Relaxed surfaces of Nd3Ac5O12 (P3m1)

Miller indices refer to the conventional cell with roughly a = 8.0 Å, c = 6.3 Å. A slab's termination, or an adsorbate's site, needn't be the most stable one. Unless it was free, the lattice is the bulk crystal's, which may come from another functional.

A (02-21) slab (20 Ac, 12 Nd and 48 O atoms), relaxed in r2SCAN with the first 33 atoms held:
80
Lattice="8.0185 0 0 -4.0092 14.2271 0 0 0 26.845" pbc="T T F"
O 0 13.737 11.031
Nd 0 5.634 11.74
Ac 4.009 5.564 11.677
Nd -2.023 12.763 11.712
Nd 2.023 12.763 11.712
O 0 10.708 11.901
O 4.009 10.84 11.909
O 1.954 3.684 11.985
O 6.064 3.684 11.985
Ac -1.975 8.942 12.22
Ac 1.975 8.942 12.22
Ac 4.009 1.804 12.265
Ac 0 1.853 12.253
O 1.998 0.562 12.853
O 6.021 0.562 12.853
O 0 7.669 12.863
O 4.009 7.723 12.884
O 0 4.982 14.003
O -1.938 12.099 13.961
O 1.938 12.099 13.961
O 4.009 4.929 14.062
Nd 1.986 3.955 14.742
Nd 6.033 3.955 14.742
Ac 4.009 10.983 14.707
Nd 0 11.052 14.771
O 4.009 1.9 14.932
O 0 2.032 14.939
O -1.954 9.103 15.015
O 1.954 9.103 15.015
Ac 2.034 0.134 15.251
Ac 5.985 0.134 15.251
Ac 4.009 7.223 15.295
Ac 0 7.272 15.284
O 1.937 1.269 8.088
O 6.082 1.269 8.088
O 0 8.333 8.146
O 4.009 8.338 8.147
Ac 4.009 0.132 8.683
Nd 0 0.243 8.807
Nd -2.005 7.352 8.778
Nd 2.005 7.352 8.778
O 4.009 5.222 9.094
Ac 1.981 3.482 9.172
Ac 6.037 3.482 9.172
O 0 5.166 9.185
Ac 0 10.581 9.249
Ac 4.009 10.619 9.208
O -2.024 12.342 9.194
O 2.024 12.342 9.194
O 0 2.266 9.898
O 4.009 2.271 9.899
O -2.012 9.384 9.878
O 2.012 9.384 9.878
O 1.946 6.74 10.994
O 6.073 6.74 10.994
O 4.009 13.833 11.033
O 0 13.057 15.94
O 1.994 5.967 15.962
O 6.025 5.967 15.962
O 4.009 13.112 16.046
O 2.022 3.301 16.959
O 5.996 3.301 16.959
O 0 10.441 16.983
O 4.009 10.335 17.059
Nd 4.009 2.225 17.631
Nd -1.934 9.354 17.641
Nd 1.934 9.354 17.641
Ac 0 2.18 17.696
O 2.231 0.429 17.899
O 5.787 0.429 17.899
O 4.009 7.404 17.887
O 0 7.658 17.89
Ac 2.045 5.454 18.302
Ac 5.974 5.454 18.302
Ac 4.009 12.428 18.344
Ac 0 12.642 18.299
O 4.009 4.163 18.876
O 0 4.256 18.858
O -1.993 11.273 18.865
O 1.993 11.273 18.865

A (11-20) slab (15 Ac, 9 Nd and 36 O atoms), relaxed in r2SCAN:
60
Lattice="6.2086 0 0 0 13.8884 0 0 0 27.8654" pbc="T T F"
O 3.811 8.107 7.821
Ac 4.655 5.647 8.012
O 2.173 5.744 7.99
Nd 1.603 7.799 8.085
O 5.979 3.758 8.448
O 6.037 7 9.68
O 1.94 9.203 9.826
Ac 4.512 9.278 9.817
Ac 4.789 2.229 9.91
Nd 1.53 4.416 9.889
O 3.799 11.555 9.878
O 2.326 2.314 10.026
O 3.885 4.676 9.963
Ac 1.448 11.77 10.075
O 0.095 0.005 10.383
O 6.144 3.423 11.791
O 3.862 8.187 11.828
Nd 1.601 1.194 11.887
Ac 4.641 5.806 11.873
O 2.014 5.879 11.862
O 0.097 10.42 11.919
Ac 4.701 12.749 11.944
O 3.94 1.141 11.989
Nd 1.51 8.157 11.955
O 2.162 12.73 12.02
O 2.065 2.333 13.933
Ac 4.711 2.273 13.933
Ac 1.466 4.664 13.933
O 3.96 4.693 13.933
O 6.152 7.102 13.933
O 2.114 9.216 13.933
Ac 4.683 9.252 13.933
O 3.894 11.491 13.933
Nd 1.572 11.562 13.933
O 6.116 13.789 13.933
O 2.162 12.73 15.845
O 3.94 1.141 15.877
Nd 1.51 8.157 15.911
O 0.097 10.42 15.946
Ac 4.701 12.749 15.921
Nd 1.601 1.194 15.979
Ac 4.641 5.806 15.992
O 2.014 5.879 16.003
O 3.862 8.187 16.037
O 6.144 3.423 16.074
O 0.095 0.005 17.482
O 2.326 2.314 17.84
Ac 1.448 11.77 17.79
O 3.885 4.676 17.903
Ac 4.789 2.229 17.955
Nd 1.53 4.416 17.977
O 1.94 9.203 18.039
Ac 4.512 9.278 18.048
O 3.799 11.555 17.987
O 6.037 7 18.185
O 5.979 3.758 19.417
Nd 1.603 7.799 19.78
Ac 4.655 5.647 19.854
O 2.173 5.744 19.876
O 3.811 8.107 20.044

A (01-11) slab (15 Ac, 9 Nd and 36 O atoms), relaxed in r2SCAN with the first 28 atoms held:
60
Lattice="8.0185 0 0 -4.0092 9.315 0 0 0 29.6353" pbc="T T F"
Ac 1.975 2.266 12.206
Ac 6.043 2.266 12.206
O 0 0.853 12.399
O 4.009 0.897 12.437
O 0 4.039 12.478
O 4.009 4.162 12.528
O 0 7.187 12.641
O 4.009 7.256 12.603
Nd -2.023 6.044 12.968
Nd 2.023 6.044 12.968
Ac 0 8.955 14.554
Ac 4.009 9.004 14.559
O -2.011 7.588 14.706
O 2.011 7.588 14.706
O 1.954 1.509 14.901
O 6.064 1.509 14.901
O -1.938 4.684 14.878
O 1.938 4.684 14.878
Ac 4.009 3.386 15.221
Nd 0 3.431 15.304
Ac -1.975 6.404 16.834
Ac 1.975 6.404 16.834
O 0 4.991 17.028
O 4.009 5.035 17.065
O 0 8.177 17.107
O 0 2.079 17.232
O 4.009 8.3 17.157
O 4.009 2.01 17.27
O 4.009 3.45 8.099
O 0 2.914 8.179
O 4.009 0.537 8.331
Nd 2.212 2.035 8.422
Nd 5.807 2.035 8.422
Ac 0 4.748 9.893
Ac 4.009 4.994 9.945
O 2.062 3.519 10.181
O 5.956 3.519 10.181
O 1.838 0.586 10.265
O 6.181 0.586 10.265
O -2.001 6.57 10.429
O 2.001 6.57 10.429
Ac 0 8.561 10.409
Nd 4.009 8.598 10.743
Nd 1.97 0.895 17.509
Nd 6.048 0.895 17.509
Ac 0 3.871 19.093
Ac 4.009 3.681 19.267
O 1.921 2.378 19.389
O 6.098 2.378 19.389
O -1.807 5.792 19.415
O 1.807 5.792 19.415
O -1.959 8.823 19.402
O 1.959 8.823 19.402
Nd 0 7.535 19.643
Ac 4.009 7.545 19.733
Ac 2.154 0.949 21.38
Ac 5.865 0.949 21.38
O 4.009 2.485 21.428
O 0 8.776 21.546
O 4.009 9.095 21.534

A (0001) slab (10 Ac, 6 Nd and 24 O atoms), relaxed in r2SCAN with the first 16 atoms held:
40
Lattice="8.0185 0 0 -4.0092 6.9442 0 0 0 26.4283" pbc="T T F"
Ac 4.009 2.315 11.692
Nd 0 2.337 11.784
Nd -1.986 5.776 11.784
Nd 1.986 5.776 11.784
O 1.938 1.119 12.302
O 6.081 1.119 12.302
O 0 4.629 12.32
O 4.009 4.707 12.302
O 0 2.323 14.109
O -1.998 5.783 14.109
O 1.998 5.783 14.109
O 4.009 2.315 14.166
Ac 1.975 1.14 14.906
Ac 6.043 1.14 14.906
Ac 0 4.629 14.943
Ac 4.009 4.663 14.906
O 0 2.304 8.014
O -2.013 5.792 8.014
O 2.013 5.792 8.014
O 4.009 2.315 8.211
Ac 1.966 1.135 8.72
Ac 6.052 1.135 8.72
Ac 0 4.629 8.726
Ac 4.009 4.674 8.72
O 0 0 10.199
O -1.92 3.521 10.328
O 1.92 3.521 10.328
O 0 6.847 10.328
O 0 0 16.349
O -1.943 3.508 16.522
O 1.943 3.508 16.522
O 0 6.873 16.522
Nd 0 2.342 17.984
Ac 4.009 2.315 18.006
Nd -1.981 5.773 17.984
Nd 1.981 5.773 17.984
O 1.919 1.108 18.53
O 6.099 1.108 18.53
O 4.009 4.728 18.53
O 0 4.629 18.621
